Relaxed surfaces of Ni3Rh2Ga4AgBi (P4/nmm)

Miller indices refer to the conventional cell with roughly a = 4.2 Å, c = 17.6 Å. A slab's termination, or an adsorbate's site, needn't be the most stable one. Unless it was free, the lattice is the bulk crystal's, which may come from another functional.

A (001) slab (2 Ag, 2 Bi, 8 Ga, 6 Ni and 4 Rh atoms), relaxed in RPBE:
22
Lattice="4.3262 0 0 0 4.3262 0 0 0 29.7776" pbc="T T F"
Bi 3.245 3.245 7.187
Ag 1.082 1.082 7.492
Ni 3.245 1.082 9.178
Ni 1.082 3.245 9.178
Ga 1.082 1.082 10.431
Ga 3.245 3.245 10.409
Rh 3.245 1.082 12.025
Rh 1.082 3.245 12.025
Ga 1.082 1.082 13.504
Ga 3.245 3.245 13.493
Ni 3.245 1.082 14.889
Ni 1.082 3.245 14.889
Ga 1.082 1.082 16.285
Ga 3.245 3.245 16.273
Rh 3.245 1.082 17.752
Rh 1.082 3.245 17.752
Ga 3.245 3.245 19.347
Ga 1.082 1.082 19.368
Ni 3.245 1.082 20.6
Ni 1.082 3.245 20.6
Ag 3.245 3.245 22.286
Bi 1.082 1.082 22.59

A (001) slab with H added as an adsorbate (4 Ag, 4 Bi, 16 Ga, 1 H, 12 Ni and 8 Rh atoms), relaxed in RPBE with the first 24 atoms held:
45
Lattice="4.3262 4.3262 0 -4.3262 4.3262 0 0 0 29.7776" pbc="T T F"
Bi -1.082 3.245 5.937
Bi 3.245 3.245 5.937
Ag 1.082 1.082 6.242
Ag 1.082 5.408 6.242
Ni -1.082 1.082 7.928
Ni -3.245 3.245 7.928
Ni 1.082 3.245 7.928
Ni -1.082 5.408 7.928
Ga 1.082 1.082 9.181
Ga -1.082 3.245 9.159
Ga 3.245 3.245 9.159
Ga 1.082 5.408 9.181
Rh -1.082 1.082 10.775
Rh -3.245 3.245 10.775
Rh 1.082 3.245 10.775
Rh -1.082 5.408 10.775
Ga -1.082 3.245 12.243
Ga 3.245 3.245 12.243
Ga 1.082 1.082 12.254
Ga 1.082 5.408 12.254
Ni -1.082 1.082 13.639
Ni -3.245 3.245 13.639
Ni 1.082 3.245 13.639
Ni -1.082 5.408 13.639
Ga 1.081 1.081 15.034
Ga 3.248 3.248 15.031
Ga -1.074 3.252 15.022
Ga 1.078 5.405 15.033
Rh -1.082 1.09 16.497
Rh -3.236 3.245 16.497
Rh 1.087 3.238 16.51
Rh -1.088 5.413 16.51
Ga 1.048 1.048 18.145
Ga -1.06 3.267 18.108
Ga 3.273 3.273 18.126
Ga 1.04 5.366 18.09
Ni 3.151 5.441 19.334
Ni 1.114 7.477 19.334
Ni 1.141 3.198 19.358
Ni -1.128 5.467 19.358
Ag -1.033 3.293 21
Ag 3.413 3.413 21.166
Bi 1.116 5.442 21.302
Bi 1.28 1.28 21.417
H 2.675 2.675 22.598
